Relaxed structures: Fd-3m C(100) on Fm-3m Cs2PtCl6(100)

8 cells of C(100) on 1 of Cs2PtCl6(100), with [010] along [011]; the film is strained by +0.9% and +0.9% in the plane and −0.1% along its normal. The learned potential PET-MAD placed the film on the substrate, for up to three pairs of terminations. DFT then relaxed up to 6 Å on each side of the interface, with the rest of the substrate held and the rest of the film rigid, and the same atoms of each slab alone.

The interface (C128Cl24Cs8H16Pt4), relaxed in r2SCAN+rVV10:
180
Lattice="7.1792 0 0 0 7.1792 0 0 0 51.2" pbc="T T F"
Cl 3.586 3.583 6.866
Cs 3.584 7.176 6.978
Cl 1.931 1.933 9.234
Cl 5.252 1.936 9.228
Pt 3.591 3.585 9.218
Cl 1.926 5.231 9.228
Cl 5.25 5.236 9.226
Cl 3.592 3.588 11.552
Cs 0.002 3.587 11.775
Cs 3.591 7.175 11.831
Cl 7.177 7.177 12.029
Pt 0 0 14.369
Cl 1.654 1.654 14.369
Cl 5.526 1.654 14.369
Cl 1.654 5.526 14.369
Cl 5.526 5.526 14.369
Cl 0 0 16.707
Cs 3.59 0 16.907
Cs 0 3.59 16.907
Cl 3.59 3.59 17.107
Cl 1.936 1.936 19.445
Cl 5.243 1.936 19.445
Pt 3.59 3.59 19.445
Cl 1.936 5.243 19.445
Cl 5.243 5.243 19.445
Cl 3.59 3.588 21.784
Cs 0.001 3.591 21.988
Cs 3.588 7.178 22.017
Cl 0.003 0 22.245
Cl 5.507 1.637 24.545
Cl 5.508 5.545 24.549
Pt 0 0.002 24.58
Cl 1.669 1.64 24.552
Cl 1.668 5.543 24.558
Cs 7.161 3.584 26.72
Cl 7.176 0.002 26.939
C 4.306 0.877 30.183
C 1.542 1.7 30.186
C 2.512 2.676 30.185
C 6.927 3.497 30.197
C 0.72 4.471 30.2
C 5.125 5.288 30.18
C 6.098 6.26 30.19
C 3.334 7.085 30.18
C 5.547 0.325 30.857
C 2.094 0.457 30.854
C 3.753 2.119 30.857
C 0.303 2.254 30.86
C 1.959 3.915 30.864
C 5.684 4.053 30.863
C 0.161 5.712 30.86
C 3.888 5.847 30.856
C 6.517 1.288 31.656
C 4.72 3.084 31.659
C 2.925 4.882 31.658
C 1.131 6.672 31.657
C 2.924 1.29 31.915
C 1.129 3.085 31.924
C 6.511 4.882 31.925
C 4.718 6.674 31.918
C 0.234 0.39 32.602
C 5.618 2.184 32.603
C 3.82 3.981 32.603
C 2.03 5.779 32.603
C 3.817 0.391 32.749
C 2.028 2.187 32.75
C 0.23 3.983 32.755
C 5.614 5.779 32.755
C 1.121 1.28 33.571
C 4.726 1.295 33.57
C 2.934 3.092 33.572
C 6.505 3.074 33.573
C 1.141 4.89 33.571
C 4.709 4.869 33.572
C 2.916 6.664 33.574
C 6.525 6.684 33.572
C 2.029 0.393 34.458
C 5.618 0.393 34.458
C 0.234 2.187 34.458
C 3.823 2.187 34.458
C 2.029 3.982 34.458
C 5.618 3.982 34.458
C 0.234 5.777 34.458
C 3.823 5.777 34.458
C 2.926 1.29 35.347
C 6.515 1.29 35.347
C 1.131 3.085 35.347
C 4.721 3.085 35.347
C 2.926 4.88 35.347
C 6.515 4.88 35.347
C 1.131 6.675 35.347
C 4.721 6.675 35.347
C 0.234 0.393 36.236
C 3.823 0.393 36.236
C 2.029 2.187 36.236
C 5.618 2.187 36.236
C 0.234 3.982 36.236
C 3.823 3.982 36.236
C 2.029 5.777 36.236
C 5.618 5.777 36.236
C 1.131 1.29 37.124
C 4.721 1.29 37.124
C 2.926 3.085 37.124
C 6.515 3.085 37.124
C 1.131 4.88 37.124
C 4.721 4.88 37.124
C 2.926 6.675 37.124
C 6.515 6.675 37.124
C 2.029 0.393 38.013
C 5.618 0.393 38.013
C 0.234 2.187 38.013
C 3.823 2.187 38.013
C 2.029 3.982 38.013
C 5.618 3.982 38.013
C 0.234 5.777 38.013
C 3.823 5.777 38.013
C 2.926 1.29 38.901
C 6.515 1.29 38.901
C 1.131 3.085 38.901
C 4.721 3.085 38.901
C 2.926 4.88 38.901
C 6.515 4.88 38.901
C 1.131 6.675 38.901
C 4.721 6.675 38.901
C 0.234 0.392 39.786
C 3.823 0.392 39.786
C 2.029 2.187 39.786
C 5.618 2.187 39.786
C 0.234 3.982 39.786
C 3.823 3.982 39.786
C 2.029 5.777 39.786
C 5.618 5.777 39.786
C 1.131 1.29 40.673
C 4.721 1.29 40.673
C 2.926 3.085 40.673
C 6.516 3.085 40.673
C 1.131 4.88 40.673
C 4.721 4.88 40.673
C 2.926 6.674 40.673
C 6.516 6.674 40.673
C 2.027 0.391 41.554
C 5.617 0.391 41.554
C 0.232 2.186 41.554
C 3.822 2.186 41.554
C 2.027 3.981 41.554
C 5.617 3.981 41.554
C 0.232 5.776 41.554
C 3.822 5.776 41.554
C 2.923 1.286 42.452
C 6.512 1.286 42.452
C 1.128 3.081 42.452
C 4.717 3.081 42.452
C 2.923 4.876 42.452
C 6.512 4.876 42.452
C 1.128 6.671 42.452
C 4.717 6.671 42.452
C 0.339 0.498 43.285
C 3.929 0.498 43.285
C 2.134 2.292 43.285
C 5.723 2.292 43.285
C 0.339 4.087 43.285
C 3.929 4.087 43.285
C 2.134 5.882 43.285
C 5.723 5.882 43.285
H 1.049 1.21 43.544
H 4.639 1.21 43.544
H 2.844 3.004 43.544
H 6.434 3.004 43.544
H 1.049 4.799 43.544
H 4.639 4.799 43.544
H 2.844 6.594 43.544
H 6.434 6.594 43.544
H 0.054 0.207 44.297
H 3.644 0.207 44.297
H 1.849 2.002 44.297
H 5.439 2.002 44.297
H 0.054 3.797 44.297
H 3.644 3.797 44.297
H 1.849 5.592 44.297
H 5.439 5.592 44.297
